Relaxed surfaces of RbDyS2 (R-3m)

Miller indices refer to the conventional cell with roughly a = 4.0 Å, c = 22.7 Å. A slab's termination, or an adsorbate's site, needn't be the most stable one. Unless it was free, the lattice is the bulk crystal's, which may come from another functional.

A (10-14) slab (5 Dy, 5 Rb and 10 S atoms), relaxed in r2SCAN+rVV10:
20
Lattice="4.0355 0 0 0 8.923 0 0 0 28.2693" pbc="T T F"
Rb 2.018 3.376 7.903
S 0 6.055 7.973
S 0 0.762 8.385
Dy 2.018 7.78 8.406
S 2.018 7.876 11.024
Dy 0 0.861 11.135
Rb 0 5.244 11.151
S 2.018 2.692 11.352
S 0 0.78 13.896
Dy 2.018 2.636 14.135
Rb 2.018 7.098 14.135
S 0 4.492 14.373
S 2.018 2.581 16.917
Rb 0 0.029 17.118
Dy 0 4.412 17.134
S 2.018 6.32 17.246
S 0 4.511 19.885
Dy 2.018 6.416 19.863
S 0 8.14 20.296
Rb 2.018 1.897 20.366

A (10-17) slab (14 Dy, 14 Rb and 28 S atoms), relaxed in r2SCAN+rVV10:
56
Lattice="8.071 0 0 -2.0177 11.1537 0 0 0 32.5906" pbc="T T F"
Rb 6.052 10.705 7.859
S -0.014 8.568 8.897
S 4.049 8.568 8.899
S 0.009 4.981 9.447
Dy 2.016 6.801 9.409
S 4.026 5.004 9.456
Dy 6.056 6.769 9.458
Rb 2.059 2.547 10.239
Rb 6.011 2.546 10.236
S -0.001 0.135 11.15
S 4.036 0.127 11.222
Dy 0.013 9.459 11.488
Dy 4.022 9.457 11.489
S 2.016 7.586 11.911
S 6.055 7.592 11.942
Rb 0.004 5.098 12.761
Rb 4.031 5.105 12.765
S 2.018 2.678 13.61
S 6.053 2.68 13.607
Dy -0.001 0.83 13.872
Dy 4.036 0.82 13.879
S -0.009 10.126 14.161
S 4.044 10.125 14.164
Rb 2.016 7.686 15.146
Rb 6.055 7.687 15.156
S 0.001 5.227 16.048
S 4.034 5.226 16.034
Dy 2.019 3.365 16.297
Dy 6.052 3.367 16.294
S -0.001 1.505 16.543
S 4.037 1.506 16.556
Rb -0.002 10.199 17.434
Rb 4.038 10.2 17.445
S 2.009 7.761 18.426
S 6.062 7.76 18.43
Dy 0.001 5.902 18.718
Dy 4.035 5.912 18.711
S 2.018 4.052 18.983
S 6.053 4.054 18.98
Rb -0.004 1.635 19.829
Rb 4.04 1.627 19.825
S -0.002 10.294 20.648
S 4.037 10.3 20.679
Dy 2.031 8.429 21.102
Dy 6.04 8.427 21.103
S 0.001 6.597 21.44
S 4.035 6.605 21.368
Rb 2.06 4.186 22.355
Rb 6.012 4.185 22.352
S 4.045 1.729 23.134
S -0.009 1.751 23.144
Dy -0.002 11.117 23.133
Dy 4.037 11.085 23.181
S 2.004 9.318 23.692
S 6.067 9.318 23.694
Rb 0.001 7.18 24.731

A (0001) slab (4 Dy, 4 Rb and 8 S atoms), relaxed in r2SCAN+rVV10:
16
Lattice="4.0355 0 0 0 6.9897 0 0 0 31.1193" pbc="T T F"
Rb 0 0.015 8.269
S 0 2.325 10.287
S 2.018 5.829 10.266
Dy 0 4.635 11.735
Dy 2.018 1.185 11.767
S 2.018 3.509 13.226
S 0 6.972 13.225
Rb 0 2.325 15.564
Rb 2.018 5.829 15.556
S 2.018 1.183 17.894
S 0 4.646 17.894
Dy 2.018 3.52 19.384
Dy 0 6.969 19.353
S 2.018 5.829 20.832
S 0 2.326 20.853
Rb 2.018 1.15 22.851

A (10-11) slab (10 Dy, 10 Rb and 20 S atoms), relaxed in r2SCAN+rVV10:
40
Lattice="7.9583 0 0 2.0463 7.8073 0 0 0 33.173" pbc="T T F"
Rb 2.338 7.747 7.704
S 3.015 1.266 8.718
S 4.014 5.236 8.74
Dy 4.771 2.933 9.823
Dy 5.839 6.802 9.859
S 6.046 0.517 10.521
S 6.995 4.406 10.594
Rb 0.965 1.886 11.245
Rb 1.951 5.692 11.26
S 3.878 3.143 12.285
S 4.906 7.071 12.293
Dy 5.036 0.768 13.13
Dy 6.035 4.674 13.14
S 7.099 2.314 14.052
S 8.12 6.213 14.051
Rb 2.033 3.637 14.881
Rb 3.057 7.544 14.868
S 3.948 1.052 15.643
S 4.96 4.957 15.662
Dy 6.025 2.593 16.586
Dy 7.049 6.496 16.586
S 7.091 0.228 17.511
S 8.103 4.134 17.53
Rb 2.06 1.548 18.292
Rb 3.082 5.448 18.305
S 4.952 2.871 19.121
S 5.977 6.78 19.122
Dy 6.016 0.511 20.033
Dy 7.015 4.417 20.043
S 8.173 2.042 20.887
S 9.192 5.922 20.88
Rb 3.127 3.299 21.928
Rb 4.188 7.3 21.913
S 5.056 0.779 22.579
S 6.005 4.668 22.652
Dy 7.28 2.252 23.349
Dy 8.258 6.19 23.314
S 2.125 7.756 24.433
S 1.078 3.919 24.455
Rb 3.801 5.245 25.469
